Relaxed surfaces of Mo2S6Si (Aem2)

Miller indices refer to the conventional cell with roughly a = 6.3 Å, b = 23.6 Å, c = 5.5 Å. A slab's termination, or an adsorbate's site, needn't be the most stable one. Unless it was free, the lattice is the bulk crystal's, which may come from another functional.

A (010) slab (4 Mo, 12 S and 2 Si atoms), relaxed in r2SCAN+rVV10 with the first 6 atoms held:
18
Lattice="5.5118 0 0 0 6.3226 0 0 0 23.148" pbc="T T F"
S 1.78 0.788 10.403
S 4.529 2.374 10.402
S 1.773 3.949 10.402
S 4.536 5.534 10.403
S 0.12 1.172 13.602
S 2.876 5.151 13.602
S 1.777 0.788 7.29
S 4.532 2.37 7.289
S 1.777 3.952 7.289
S 4.532 5.535 7.29
Mo 5.453 0.792 8.848
Mo 2.696 2.37 8.844
Mo 5.452 3.952 8.844
Mo 2.698 5.531 8.848
Si 4.252 0.002 14.732
Si 1.496 6.321 14.732
S 2.873 1.164 15.866
S 0.117 5.159 15.866

A (140) slab (12 Mo, 36 S and 6 Si atoms), relaxed in r2SCAN+rVV10 with the first 22 atoms held:
54
Lattice="5.5118 0 0 -2.7559 17.2735 0 0 0 27.6267" pbc="T T F"
S 4.536 5.732 11.597
S 0.12 13.796 11.65
S 4.529 1.298 11.722
Mo -0.06 3.514 11.659
Mo 2.699 4.669 12.734
S 1.78 6.886 12.671
S 1.773 2.451 12.795
S 2.876 15.512 13.246
S 2.876 12.259 13.301
Si -1.258 13.885 13.274
Si 1.497 13.885 13.274
Mo -0.057 5.829 13.813
S -0.983 8.046 13.752
S 4.536 3.611 13.876
S 1.773 9.199 14.825
S 1.78 4.766 14.95
Mo 2.696 6.983 14.888
S 0.12 13.975 14.898
S -0.975 10.36 15.904
S 2.876 1.151 15.957
S 4.529 5.927 16.03
Mo -0.06 8.143 15.966
S -0.558 15.525 6.867
S 4.534 1.022 7.215
Mo -2.472 16.412 7.65
S 0.428 10.241 7.985
S 1.766 2.241 8.299
Mo 2.463 0.026 8.455
S 4.536 3.415 9.438
Mo -0.058 1.215 9.535
S 3.184 8.585 9.609
Si -0.949 10.208 9.61
Si 1.807 10.209 9.607
S 3.184 11.838 9.583
S 1.784 16.16 9.564
S 1.784 4.561 10.511
Mo 2.706 2.337 10.565
S 1.767 0.074 10.67
S 0.432 10.145 11.234
S 1.729 11.512 16.883
Mo 2.686 9.294 17.019
S 2.872 16.295 16.953
S 1.776 7.077 17.105
Si 1.496 0.561 17.472
Si 4.253 0.565 17.474
S 0.121 2.104 17.99
S -1.162 12.773 18.02
Mo -0.073 10.545 18.135
S -0.973 8.307 18.191
S 0.119 17.269 18.995
Mo 2.708 11.564 19.068
S 1.72 9.386 19.232
S 0.995 12.547 19.944
S -1.155 10.652 20.366
